Relaxed surfaces of Ba2Ir3O9 (I23)

Miller indices refer to the conventional cell with roughly a = 9.5 Å. A slab's termination, or an adsorbate's site, needn't be the most stable one. Unless it was free, the lattice is the bulk crystal's, which may come from another functional.

A (110) slab with C added as an adsorbate (8 Ba, 1 C, 12 Ir and 36 O atoms), relaxed in RPBE with the first 38 atoms held:
57
Lattice="8.3461 0 0 -2.7792 7.8698 0 0 0 29.2614" pbc="T T F"
O 0.56 3.705 6.766
O 2.032 6.323 6.955
Ir 1.77 4.68 7.669
O 4.732 2.36 8.506
Ba 3.474 0.155 8.681
O 3.471 4.91 8.732
O 2.036 2.918 8.781
Ba 7.162 3.035 8.818
O 0.606 5.325 9.123
Ir 3.65 3.322 9.806
O 5.359 3.948 10.665
O 3.487 1.602 10.839
O 1.939 6.957 11.005
Ir 0.869 5.289 11.09
O 6.335 1.423 11.209
O -0.205 3.624 11.179
O 2.577 4.231 11.202
O -0.768 6.448 11.207
Ba 4.483 6.336 11.399
Ir 4.697 0.741 12.151
Ir 6.432 3.194 12.151
Ba 1.699 2.402 12.904
O 4.795 2.512 13.094
O 6.269 4.949 13.124
O 0.773 5.357 13.096
O -2.431 7.773 13.101
Ir -0.864 6.515 13.212
O 3.13 0.21 13.298
O 3.133 7.756 13.463
O -0.845 2.433 13.638
Ir 7.479 0.613 14.497
O -0.844 6.351 15.218
O 0.771 1.09 15.558
Ba 6.035 3.935 15.558
O 4.796 6.78 15.558
Ba 1.701 7.001 15.558
O 6.27 1.319 15.898
Ir -1.913 7.257 16.62
O 2.511 0.14 17.484
O 6.124 5.535 17.608
O 0.921 5.231 17.731
O 4.752 2.471 17.877
O -0.736 2.951 17.889
Ir 6.445 1.311 17.966
O 8.114 0.205 18.084
O 2.634 7.438 18.06
Ir -0.924 4.685 18.885
Ir 0.832 7.124 18.923
C 1.083 5.074 19.043
Ba 1.415 1.928 19.294
Ba 4.415 6.164 19.708
Ir 4.962 2.393 19.795
O -0.885 6.493 19.823
O 6.607 1.269 19.995
O 3.73 0.782 20.073
O 6.061 4.064 20.081
O 3.556 3.407 20.458

A (110) slab with C added as an adsorbate (8 Ba, 1 C, 12 Ir and 36 O atoms), relaxed in RPBE with the first 46 atoms held:
57
Lattice="8.3461 0 0 -2.7792 7.8698 0 0 0 29.2614" pbc="T T F"
O 3.179 3.802 6.602
O 3.587 0.983 6.714
O 5.885 4.116 6.664
Ir 4.657 2.62 6.754
O -0.731 6.39 6.793
O 6.329 1.403 6.859
Ba 4.381 6.35 6.99
Ir -1.008 4.723 7.814
Ir 0.781 7.225 7.766
Ba 1.682 2.375 8.348
O 0.745 5.364 8.513
O 8.168 0.266 8.693
O 4.783 2.408 8.716
O 2.565 7.511 8.701
Ir 6.447 1.319 8.826
O -0.847 3.028 8.877
O 6.129 5.554 9.116
O 2.602 0.056 9.366
Ir -1.913 7.257 10.142
O 6.27 1.319 10.863
O 0.771 1.09 11.203
Ba 6.035 3.935 11.203
O 4.796 6.78 11.203
Ba 1.701 7.001 11.203
O -0.844 6.351 11.544
Ir 7.479 0.613 12.265
O -0.845 2.433 13.124
O 3.133 7.756 13.298
O 3.13 0.21 13.463
Ir -0.864 6.515 13.549
O 6.269 4.949 13.638
O 4.795 2.512 13.667
O 0.773 5.357 13.666
O -2.431 7.773 13.661
Ba 1.699 2.402 13.858
Ir 4.697 0.741 14.61
Ir 6.432 3.194 14.61
Ba 4.483 6.336 15.363
O 6.335 1.423 15.553
O -0.205 3.624 15.582
O 2.577 4.231 15.559
O -0.768 6.448 15.554
Ir 0.869 5.289 15.671
O 1.939 6.957 15.757
O 3.487 1.602 15.922
O 5.359 3.948 16.096
Ir 3.716 3.274 16.959
Ba 7.035 2.823 17.838
O 0.378 5.249 17.772
Ba 3.393 0.105 17.996
O 2.036 2.754 17.989
O 4.02 5.093 18.024
O 4.718 2.285 18.327
C 2.985 5.547 18.669
Ir 1.482 4.255 19.037
O 2.874 6.718 19.089
O 1.204 4.105 20.762

A (510) slab (24 Ba, 36 Ir and 108 O atoms, net moment 0.4 μB), relaxed in r2SCAN with the first 70 atoms held:
168
Lattice="9.4554 0 0 -4.7277 24.0964 0 0 0 28.7369" pbc="T T F"
O 1.945 19.006 12.011
O 4.732 3.023 12.136
Ba 6.517 10.846 12.063
Ir 0.001 12.658 12.119
Ba 7.663 5.987 12.26
O 4.867 5.787 12.547
O 0.139 14.549 12.48
O -1.318 22.216 12.513
O 1.322 22.216 12.513
Ba 2.935 14.35 12.767
Ir 4.729 7.679 12.908
O 0.004 17.313 12.89
O 6.672 1.33 13.016
Ba 1.789 9.491 12.963
Ir 4.726 1.305 13.153
O 0 1.44 13.179
O 2.781 1.273 13.298
O 4.588 9.57 13.31
Ir 1.475 2.751 13.441
Ir 7.979 2.751 13.441
O 1.498 12.246 13.355
O -1.497 12.547 13.417
O 3.23 17.052 13.465
O -3.229 17.353 13.526
O 2.781 4.23 13.584
O -0.14 20.029 13.572
O 0 4.062 13.703
Ir 4.726 4.197 13.729
O 6.672 4.172 13.866
Ba -2.938 20.108 13.918
O 4.732 12.286 13.991
Ir 0.001 21.92 13.974
Ba -1.792 15.249 14.115
O 0.139 23.811 14.335
O 3.41 7.383 14.368
O 6.05 7.383 14.368
O 4.867 15.05 14.402
Ba 2.935 23.612 14.622
O 4.732 2.479 14.745
Ir 4.729 16.941 14.763
Ba 1.789 18.753 14.819
O 6.672 10.593 14.871
Ir 4.726 10.568 15.008
O 0 10.703 15.034
O 2.781 10.535 15.153
O 4.588 18.832 15.165
O 1.498 21.508 15.211
O 7.958 2.218 15.32
Ir -1.476 12.014 15.296
Ir 1.475 12.014 15.296
O -1.497 21.81 15.272
O 1.498 2.519 15.381
O 4.588 5.195 15.427
O 2.781 13.492 15.439
O 0 13.325 15.558
Ir 4.726 13.46 15.584
O 6.672 13.435 15.721
Ba 1.789 5.274 15.773
Ir 4.729 7.086 15.829
O 4.732 21.549 15.847
Ba 2.935 0.415 15.97
O 4.867 8.978 16.19
O 3.41 16.645 16.224
O 6.05 16.645 16.224
O 0.139 0.216 16.257
Ba 7.663 8.778 16.477
Ir 0.001 2.107 16.618
O 4.732 11.742 16.601
Ba 6.517 3.919 16.674
O -2.783 19.855 16.726
O -0.906 13.801 7.62
O 0.011 8.538 8.483
O -0.036 11.394 8.915
O 8.069 3.529 8.974
Ir -0.167 13.22 9.13
Ba -1.687 19.773 9.233
Ba -2.717 15.206 9.256
Ir 0.014 6.871 9.442
O 1.937 6.915 9.354
O 4.686 7.085 9.446
O 7.542 6.824 9.48
O -0.085 15.138 9.591
O -3.108 17.72 9.601
Ir 6.243 8.213 9.81
Ir 3.196 8.307 9.83
O -1.536 22.508 9.842
O 4.751 9.495 9.898
O 7.498 9.671 9.894
O 1.439 22.895 9.867
O -0.242 1.356 10.025
Ir -0.035 9.801 9.956
O 1.895 9.702 10.094
Ba 6.562 1.425 10.207
Ir -0.158 3.229 10.273
O -0.012 17.863 10.316
O 0.239 5.163 10.472
O 1.201 12.981 10.648
O 0.227 20.588 10.616
O -1.316 13.008 10.702
Ba 2.793 20.941 10.774
Ba 2.991 5.035 10.923
O -0.046 8.067 10.978
Ir -0.048 22.522 11.003
Ba 1.815 0.265 11.184
O 1.974 16.188 11.168
Ir 0.067 16.121 11.265
O 4.775 16.24 11.292
O 4.526 0.355 11.391
O 1.437 2.943 11.433
O -1.911 16.054 11.467
Ir -3.217 17.561 11.515
O 7.807 3.329 11.606
Ir 3.275 17.531 11.624
O 4.722 18.88 11.631
O 3.19 7.713 11.655
O 6.254 8.098 11.724
O -0.197 10.748 11.729
O -1.965 19.094 11.712
Ir -0.002 19.021 11.891
Ir 4.726 19.84 16.848
O -0.191 4.011 17.01
O 6.253 6.664 17.021
O 2.765 19.767 17.024
O 3.196 7.049 17.087
O -0.007 19.98 17.105
Ir -1.452 21.329 17.113
O -1.426 11.438 17.219
O 1.654 11.828 17.187
Ir 1.512 21.298 17.22
O 4.523 14.411 17.348
O 2.818 22.805 17.271
O 0.048 22.622 17.445
Ir 4.796 22.739 17.471
O -2.752 22.675 17.565
Ba 1.861 14.446 17.653
Ir 4.683 16.344 17.733
O -0.045 6.66 17.762
O 8.131 1.759 18.03
Ba 3.065 9.726 17.958
Ba -1.932 17.926 17.964
O 1.188 1.785 18.098
O 4.961 18.275 18.128
O 0.128 9.509 18.206
Ba 6.605 13.341 18.391
O 4.719 20.999 18.421
Ir 0.109 11.452 18.483
O 1.91 5.029 18.637
Ir -0.018 4.935 18.789
O 4.773 5.233 18.837
O -0.268 13.265 18.833
O 6.187 15.953 18.847
O 7.516 5.067 18.852
Ir 3.221 6.418 18.901
Ir 6.265 6.521 18.933
O 3.189 16.358 18.894
O 1.616 21.136 19.133
O 4.638 23.72 19.143
O 4.707 7.647 19.298
Ir 0.046 7.843 19.305
O 7.562 7.913 19.275
O 1.952 7.796 19.39
Ba 3.04 19.082 19.504
Ba 1.977 23.656 19.47
Ir -0.189 1.528 19.606
O 1.431 11.289 19.719
O -0.031 3.349 19.841
O 0.025 6.186 20.276
O 8.472 0.959 21.1

A (411) slab (24 Ba, 36 Ir and 108 O atoms, net moment 4.3 μB), relaxed in r2SCAN with the first 78 atoms held:
168
Lattice="13.3872 0 0 -6.7181 14.1681 0 0 0 30.4379" pbc="T T F"
O 4.261 9.17 12.136
Ir 3.316 13.076 12.1
Ba 6.664 13.945 12.073
O 11.291 4.386 12.18
O -4.311 9.794 12.357
O 8.549 0.11 12.504
O 2.381 4.563 12.716
Ir 10.022 5.796 12.654
Ir 5.613 10.426 12.73
Ir -4.421 11.602 13.143
O 8.753 7.189 13.172
O -2.428 11.7 13.184
O 2.37 11.693 13.177
O 6.987 11.652 13.31
O 6.681 2.002 13.364
O 4.275 6.715 13.478
O 8.871 4.475 13.572
O 6.669 8.994 13.624
Ba -0.019 4.544 13.761
O -4.327 13.463 13.808
O 4.262 13.474 13.807
Ir -2.333 13.565 13.838
O 4.814 4.014 13.886
O -0.355 13.421 13.937
Ba -2.558 8.839 14.065
Ba 2.509 8.837 14.065
O -2.214 6.245 14.199
Ir 7.737 0.571 14.257
Ir 3.328 5.203 14.329
Ba 6.676 6.072 14.302
O 4.274 1.297 14.364
O 4.585 10.682 14.409
O 9.089 1.921 14.585
O 1.843 6.406 14.732
O -4.324 10.858 14.944
Ir 3.316 12.091 14.883
Ir 5.626 2.553 14.958
Ir 8.978 3.73 15.372
O 2.383 3.82 15.405
O 10.972 3.828 15.412
O 2.047 13.484 15.401
O 6.999 3.779 15.539
O -0.025 8.298 15.592
O -2.431 13.01 15.706
O 2.165 10.77 15.801
O 6.681 1.121 15.853
O 4.274 5.601 16.035
O 9.072 5.59 16.036
Ba 6.662 10.84 15.989
Ir -2.321 5.692 16.066
O -1.892 10.309 16.114
O -0.343 5.549 16.165
Ba 2.521 0.965 16.293
Ba 10.841 0.966 16.294
O 4.467 12.54 16.427
Ir 1.031 6.866 16.485
Ba -0.03 12.367 16.53
O 4.597 2.809 16.637
O -2.432 7.592 16.592
Ir -3.377 11.498 16.557
O 2.383 8.217 16.813
O -4.863 12.701 16.961
Ir 3.328 4.218 17.111
O 9.075 2.985 17.173
Ir -1.08 8.849 17.186
O 2.06 5.612 17.629
Ir 2.272 10.025 17.6
O -4.323 10.115 17.633
O 4.266 10.123 17.641
O -0.012 0.425 17.821
O 0.293 10.074 17.767
O -2.418 5.137 17.935
O 2.177 2.897 18.029
O -0.025 7.417 18.081
Ba 6.675 2.967 18.217
O -2.432 11.896 18.264
O 2.367 11.886 18.265
Ir 4.36 11.987 18.295
O 1.085 12.717 7.787
O 9.024 6.327 8.343
O -4.376 13.133 8.925
Ir 2.237 13.242 8.929
O 0.142 3.695 9.003
O 4.235 13.242 8.993
O -2.429 8.299 9.122
O 9.312 0.901 9.181
O -0.213 0.943 9.376
O -1.872 5.617 9.423
Ir 11.274 0.972 9.461
Ba 6.712 6.12 9.468
O 4.441 0.736 9.571
Ba -4.032 10.44 9.631
Ba 4.448 10.466 9.664
Ir 1.129 2.236 9.842
O 11.093 2.847 9.833
Ir 10.009 6.802 9.803
O 4.697 7.855 9.759
Ba -0.201 7.492 9.968
O -2.164 12.126 10.065
O 2.49 3.53 10.155
O 8.501 8.009 10.272
Ir -3.321 13.624 10.304
Ir -1.062 4.145 10.456
O 2.355 12.133 10.478
O 2.129 0.917 10.943
O 4.343 5.413 10.912
O 9.069 5.427 10.934
Ir 2.351 5.279 10.959
O 0.326 5.37 11.135
O 6.664 9.875 11.128
O 10.953 0.481 11.311
O -0.032 2.69 11.344
O 2.416 7.227 11.346
O -4.564 12.353 11.369
Ir 4.428 7.296 11.542
Ba -0.133 12.572 11.515
O -2.404 7.168 11.567
O 4.82 11.898 11.652
Ba 4.246 2.486 11.786
Ba 9.229 2.585 11.804
O 6.393 7.051 11.774
Ir 7.735 8.458 12.044
O -2.228 14.1 11.985
O 11.55 2.454 18.326
O 6.348 11.797 18.395
Ba 4.154 7.236 18.467
Ba 9.188 7.274 18.461
O 4.551 4.631 18.629
Ir -5.705 13.156 18.717
Ir 10.042 3.605 18.78
O 4.231 13.92 18.837
Ba -0.068 4.608 18.904
O -2.114 9.047 18.894
O 2.378 0.364 19.078
O 8.504 4.785 19.225
Ir 12.347 1.013 19.445
O 2.347 9.094 19.399
Ir -3.379 10.487 19.375
Ir 2.247 2.233 19.788
O 9.138 2.195 19.838
O -4.605 11.958 19.929
O 0.333 2.23 19.974
O 6.676 6.592 19.999
O 4.173 2.252 20.135
O 8.892 9.236 20.188
O 4.374 11.516 20.269
O 6.634 13.692 20.273
Ba -0.156 9.495 20.39
Ba -2.558 13.48 20.43
O 10.907 3.949 20.474
O 2.406 4.037 20.527
Ir 4.368 4.252 20.503
O 4.802 8.795 20.539
Ir 3.297 10.019 20.742
O 6.215 3.849 20.782
O -2.177 11.028 20.794
Ir 7.617 5.115 20.939
Ba 2.825 13.592 20.93
Ba 6.841 10.681 20.972
O 11.359 1.33 21.083
O 4.379 6.082 21.093
O 1.894 11.012 21.419
Ir 9.91 2.555 21.612
Ir 5.803 7.451 21.588
O 8.666 3.875 21.936
O 7.014 6.153 22.403
O 6.228 8.705 22.757
O 9.601 1.357 22.894

A (100) slab (24 Ba, 36 Ir and 108 O atoms), relaxed in r2SCAN with the first 72 atoms held:
168
Lattice="13.3872 0 0 -0.0245 13.356 0 0 0 29.692" pbc="T T F"
O 0 0 12.16
O 6.681 6.678 12.16
O 11.303 1.852 12.337
Ir 10.034 3.339 12.313
O 8.765 4.826 12.337
O 4.597 8.531 12.337
Ir 3.328 10.017 12.313
O 2.06 11.504 12.337
Ba 4.16 0.001 12.628
Ba 9.227 -0.001 12.628
Ba 2.521 6.677 12.628
Ba 10.841 6.679 12.628
O 2.394 2.197 12.783
O 4.288 4.481 12.783
O 9.075 8.876 12.783
O 10.969 11.159 12.783
O 8.883 2.4 13.619
O 11.185 4.278 13.619
O 2.177 9.078 13.619
O 4.48 10.956 13.619
Ba 13.38 2.529 13.774
Ba 6.688 4.149 13.774
Ba 6.675 9.207 13.774
Ba -0.018 10.827 13.774
O 4.826 2.07 14.068
Ir 3.341 3.339 14.089
O 1.855 4.608 14.068
O 11.507 8.748 14.068
Ir 10.022 10.017 14.089
O 8.537 11.286 14.068
O 6.694 0 14.248
O -0.012 6.678 14.248
O 9.101 0.331 15.426
O 10.967 6.347 15.426
O 2.395 7.009 15.426
O 4.261 13.025 15.426
Ir 5.638 1.051 15.567
Ir 8.99 2.298 15.564
O 2.395 2.394 15.566
O 10.984 2.404 15.57
O 4.287 4.284 15.566
O 9.085 4.274 15.57
Ir 11.078 4.38 15.564
Ir 1.044 5.627 15.567
Ir 12.319 7.729 15.567
Ir 2.284 8.976 15.564
O 4.278 9.082 15.57
O 9.076 9.072 15.566
O 2.379 10.952 15.57
O 10.968 10.962 15.566
Ir 4.372 11.058 15.564
Ir 7.725 12.305 15.567
O 7.012 2.4 15.705
O 13.057 4.278 15.705
O 0.306 9.078 15.705
O 6.351 10.956 15.705
O 6.694 0 16.888
O -0.012 6.678 16.888
Ir 3.341 3.339 17.041
Ir 10.022 10.017 17.041
O 4.609 1.852 17.064
O 2.072 4.826 17.064
O 11.291 8.531 17.064
O 8.753 11.504 17.064
Ba 2.533 -0.001 17.355
Ba 10.854 0.001 17.355
Ba 4.148 6.679 17.355
Ba 9.215 6.677 17.355
O 9.087 2.197 17.51
O 10.981 4.481 17.51
O 2.381 8.876 17.51
O 4.275 11.159 17.51
O 9.102 2.116 8.112
O 10.966 4.562 8.112
O 2.396 8.794 8.112
O 4.261 11.24 8.112
Ba 10.802 0.006 8.207
Ba 4.097 6.684 8.207
Ba 9.266 6.672 8.207
Ba 2.56 13.35 8.207
O 2.015 2.386 8.931
O 4.666 4.292 8.931
O 8.696 9.064 8.931
O 11.348 10.97 8.931
O 11.6 2.095 9.273
Ba 6.771 2.635 9.26
Ir 10.034 3.339 9.273
Ba 13.297 4.043 9.26
O 8.469 4.583 9.273
O 4.894 8.773 9.273
Ba 0.065 9.313 9.26
Ir 3.328 10.017 9.273
Ba 6.591 10.721 9.26
O 1.763 11.261 9.273
O 0 0 9.506
O 6.681 6.678 9.506
O 2.465 0.314 10.677
O 4.216 6.364 10.677
O 9.146 6.992 10.677
O 10.898 13.042 10.677
Ir 2.278 2.305 10.806
O 4.282 2.354 10.777
O 9.105 2.42 10.807
O 2.399 4.324 10.777
O 10.964 4.258 10.807
Ir 4.403 4.373 10.806
Ir 8.96 8.983 10.806
O 10.963 9.032 10.777
O 2.399 9.098 10.807
O 4.258 10.936 10.807
O 9.08 11.002 10.777
Ir 11.084 11.051 10.806
Ir 12.352 1.052 10.857
Ir 7.717 5.626 10.857
Ir 5.646 7.73 10.857
Ir 1.011 12.304 10.857
O 0.304 2.48 11.086
O 6.378 4.198 11.086
O 6.985 9.158 11.086
O 13.059 10.876 11.086
O 2.113 2.402 18.284
O 4.568 4.276 18.284
O 8.795 9.08 18.284
O 11.249 10.954 18.284
Ba 6.693 2.42 18.607
Ba 13.375 4.258 18.607
Ba -0.013 9.098 18.607
Ba 6.669 10.936 18.607
Ir 10.034 3.339 18.776
Ir 3.328 10.017 18.776
O 11.537 2.089 18.866
O 8.531 4.589 18.866
O 4.831 8.767 18.866
O 1.825 11.267 18.866
O 0 0 19.049
O 6.681 6.678 19.049
Ir 2.297 2.225 20.181
Ir 4.385 4.453 20.181
Ir 8.978 8.903 20.181
Ir 11.066 11.131 20.181
O 2.389 0.323 20.268
O 9.165 2.355 20.26
O 4.231 2.505 20.334
O 2.45 4.173 20.334
O 10.903 4.323 20.26
O 4.292 6.355 20.268
O 9.071 7.001 20.268
O 2.459 9.033 20.26
O 10.912 9.183 20.334
O 9.132 10.851 20.334
O 4.197 11.001 20.26
O 10.973 13.033 20.268
Ir 12.354 1.069 20.397
O 0.398 2.359 20.414
O 6.284 4.319 20.414
Ir 7.715 5.609 20.397
Ir 5.648 7.747 20.397
O 7.079 9.037 20.414
O 12.965 10.997 20.414
Ir 1.009 12.287 20.397
O 0 0 21.627
O 6.681 6.678 21.627
O 11.375 2.062 21.732
Ir 10.034 3.339 21.653
O 8.693 4.616 21.732
O 4.669 8.74 21.732
Ir 3.328 10.017 21.653
O 1.988 11.294 21.732

A (310) slab (16 Ba, 24 Ir and 72 O atoms, net moment 2.4 μB), relaxed in r2SCAN with the first 45 atoms held:
112
Lattice="9.4554 0 0 -4.7277 14.9285 0 0 0 27.5472" pbc="T T F"
Ba 1.789 4.11 11.622
O 4.867 14.228 11.682
O 2.781 8.813 11.781
O 4.588 4.351 11.882
Ir 4.726 8.856 11.922
O 0 8.726 11.967
Ba -1.792 14.197 12.03
O -2.783 8.903 12.054
Ir 4.729 12.407 12.309
Ir -1.476 7.459 12.391
Ir 1.475 7.459 12.391
Ir 4.729 2.51 12.474
O 6.672 6.014 12.729
Ba 7.663 0.72 12.753
O 0 6.191 12.816
Ir 4.726 6.061 12.86
O 4.588 10.566 12.9
O 2.781 6.104 13.002
O 4.867 0.689 13.101
Ba 1.789 10.807 13.161
O 3.23 12.956 13.49
O -3.229 12.665 13.586
O 4.732 7.871 13.659
O 3.41 2.979 13.889
O 6.05 2.979 13.889
O 0.004 13.015 14.118
O 1.498 8.222 14.191
O -1.497 7.93 14.287
Ba -2.938 10.079 14.616
O 4.867 5.268 14.676
O -1.947 14.782 14.775
O -0.14 10.32 14.877
Ir -0.002 14.825 14.917
Ba 7.663 5.238 15.024
O 4.727 14.695 14.961
O 1.945 14.872 15.048
Ir 4.729 3.448 15.303
Ir -3.253 13.428 15.386
Ir 3.251 13.428 15.386
Ir 0.001 8.479 15.469
Ba 2.935 6.689 15.747
O 1.945 11.983 15.723
O 4.727 12.16 15.81
O 4.588 1.607 15.895
Ir -0.002 12.03 15.855
O 1.409 6.031 8.132
O -1.403 6.217 8.105
O -0.143 1.098 8.196
O -3.368 11.056 8.27
O 3.227 10.929 8.394
O 0.263 8.355 8.844
Ba 2.003 13.069 8.769
O 4.568 13.302 8.848
O 4.695 2.687 8.926
O 1.852 2.861 8.912
O 7.482 2.864 8.854
Ir -0.068 2.892 8.962
Ba 2.831 8.286 9.013
Ir 0.021 6.501 9.182
Ir 3.168 1.567 9.414
Ir 4.739 11.444 9.428
Ir 6.193 1.572 9.488
O 4.72 0.272 9.617
O 1.934 0.117 9.693
Ba -1.863 9.492 9.702
Ir 0.028 0.062 9.825
O -0.189 4.615 9.928
O 7.51 0.158 10.039
Ba 6.452 4.978 10.032
O 4.865 9.577 10.081
O -1.471 6.994 10.521
O 0.068 1.888 10.625
O 1.492 6.678 10.629
O -3.433 11.922 10.88
O 3.399 11.962 10.884
O 4.724 7.041 11.135
O 3.227 1.916 11.319
O 6.265 2.313 11.252
O -1.95 12.07 16.005
Ba 1.769 1.834 16.137
O 0.185 6.662 16.103
O 3.224 4.029 16.45
O 6.279 3.622 16.525
O -0.011 13.844 16.643
O -1.323 8.909 16.904
O 1.328 8.952 16.888
O 0.078 4.043 17.108
O -2.99 14.319 17.27
O 2.98 13.784 17.475
Ba 6.337 1.041 17.64
O 7.517 5.762 17.725
O 0.178 11.269 17.693
O -0.258 1.234 17.845
Ir 0.037 5.864 17.935
Ba 2.914 11.172 17.917
O 1.938 5.789 18.086
Ir 4.737 14.265 18.126
O 4.71 5.657 18.212
Ir 6.173 4.356 18.294
Ir 3.154 4.335 18.361
Ir 0.029 9.403 18.353
Ba -1.835 12.417 18.693
Ir -0.107 3.038 18.773
O 1.846 2.981 18.796
O 4.678 3.207 18.841
O 5.023 12.555 18.816
O 7.447 3.029 18.923
O -0.142 7.546 18.931
Ba 6.745 7.756 18.988
O -1.502 9.908 19.398
O 1.378 9.801 19.512
O -0.12 4.788 19.556

A (211) slab (16 Ba, 24 Ir and 72 O atoms, net moment 1.4 μB), relaxed in r2SCAN with the first 51 atoms held:
112
Lattice="8.1948 0 0 -0.02 13.356 0 0 0 31.2432" pbc="T T F"
O 4.613 0.334 12.733
Ba 1.689 4.152 12.771
O 7.347 8.533 12.799
Ba 1.678 9.209 12.773
Ir 4.602 2.301 12.907
O 4.683 4.277 12.855
O 4.673 9.075 12.852
O 1.967 0.003 13.159
Ba 7.158 0.004 13.298
O 7.351 4.484 13.346
Ir 6.297 10.02 13.51
Ir 3.57 12.308 13.629
O 7.991 10.96 13.912
O 0.338 2.074 14.088
O 3.068 2.404 14.164
Ba 5.819 6.681 14.236
O 5.274 11.508 14.26
O 5.805 2.202 14.441
O 2.528 10.96 14.536
Ir 1.866 1.056 14.845
Ir 7.332 3.344 14.961
O 6.11 9.083 15.242
O 3.49 0.005 15.316
O 0.66 13.03 15.511
O 0.761 4.289 15.62
O 0.757 9.088 15.623
Ir 0.831 11.063 15.562
O 6.106 4.613 15.799
Ba 4.415 2.535 16.635
O 7.331 7.016 16.594
Ba 4.406 10.834 16.633
O 1.89 1.859 16.66
O 7.411 2.401 16.713
O 7.4 10.959 16.717
Ir 7.32 8.983 16.769
O 4.684 6.685 17.021
Ba 1.68 6.686 17.159
O 1.874 11.166 17.208
Ir 0.84 3.346 17.372
Ir 6.308 5.634 17.491
O 2.534 4.286 17.773
O 3.056 8.756 17.95
O 5.785 9.086 18.026
Ba 0.362 0.007 18.098
O 8.012 4.834 18.121
O 0.327 8.884 18.303
O 5.266 4.286 18.398
Ir 4.583 7.738 18.706
Ir 1.854 10.026 18.823
O 0.653 2.41 19.104
O 6.208 6.687 19.178
O 3.333 8.963 7.822
O 0.59 4.736 8.142
O 1.438 10.85 8.731
O 4.587 1.851 8.922
Ba 6.988 10.472 8.859
Ba 7.479 2.619 9.038
O 1.95 7.109 8.961
Ir 2.017 9.152 9.013
O 7.44 6.752 9.331
O 1.874 2.118 9.356
Ba 4.469 6.645 9.409
O 4.707 11.205 9.552
Ir 3.516 3.076 9.75
Ir 0.864 5.705 9.658
O 5.231 4.207 10.044
O 2.573 4.769 10.149
O 5.799 8.728 10.243
Ba 3.107 13.177 10.168
O 0.364 9.141 10.339
O 3.129 8.847 10.591
O 8.052 4.293 10.684
Ir 7.354 7.728 11.003
Ir 4.609 10.058 11.094
O 0.776 6.676 11.446
O 3.281 2.3 11.488
O 6.112 6.366 11.648
O 6.226 2.407 11.748
Ir 6.299 4.395 11.692
O 6.229 10.947 11.769
O 3.339 11.28 11.931
Ir 3.561 4.39 19.42
O 3.366 6.369 19.361
O 3.473 10.965 19.548
O 3.501 2.399 19.553
O 0.608 11.256 19.709
O 1.799 0.302 20.399
Ba 7.17 4.201 20.395
Ba 7.141 9.219 20.409
O 4.596 8.523 20.532
O 1.967 4.305 20.628
O 1.887 9.042 20.556
Ir 1.824 2.31 20.656
Ba 4.306 0.014 20.944
O 7.284 13.289 20.973
O 4.667 4.654 21.101
Ir 3.449 9.977 21.336
Ir 0.81 12.294 21.416
O 5.217 10.884 21.687
O 5.716 2.248 21.858
O 0.28 2.515 21.85
Ba 3.026 6.659 21.889
O 2.503 11.545 21.992
O 3.014 2.085 22.218
Ir 7.312 1.184 22.484
Ir 4.29 3.404 22.532
O 7.934 10.875 22.461
O 3.392 9.017 22.865
O 0.601 0.078 22.977
Ir 6.334 11.533 23.039
O 6.027 13.276 23.417
O 3.736 4.696 23.612
